Relaxed surfaces of KAuO2 (Cmce)

Miller indices refer to the conventional cell with roughly a = 5.8 Å, b = 12.8 Å, c = 7.0 Å. A slab's termination, or an adsorbate's site, needn't be the most stable one. Unless it was free, the lattice is the bulk crystal's, which may come from another functional.

A (010) slab (8 Au, 8 K and 16 O atoms), relaxed in r2SCAN:
32
Lattice="5.8364 0 0 0 7.0342 0 0 0 26.6218" pbc="T T F"
O 1.459 1.759 7.832
O 4.377 1.759 7.832
K 0 4.018 8.108
K 2.918 6.534 8.108
Au 0 0.93 8.947
Au 2.918 2.587 8.947
O 1.594 3.575 10.089
O 4.242 3.575 10.089
O 1.324 6.977 10.089
O 4.512 6.977 10.089
Au 2.918 4.495 11.274
Au 0 6.056 11.274
K 2.918 0.706 12.071
K 0 2.811 12.071
O 1.459 5.276 12.437
O 4.377 5.276 12.437
O 1.459 1.759 14.184
O 4.377 1.759 14.184
K 2.918 4.223 14.551
K 0 6.329 14.551
Au 2.918 0.978 15.348
Au 0 2.539 15.348
O 1.594 0.058 16.533
O 4.242 0.058 16.533
O 1.324 3.459 16.533
O 4.512 3.459 16.533
Au 0 4.447 17.674
Au 2.918 6.104 17.674
K 0 0.501 18.514
K 2.918 3.016 18.514
O 1.459 5.276 18.79
O 4.377 5.276 18.79
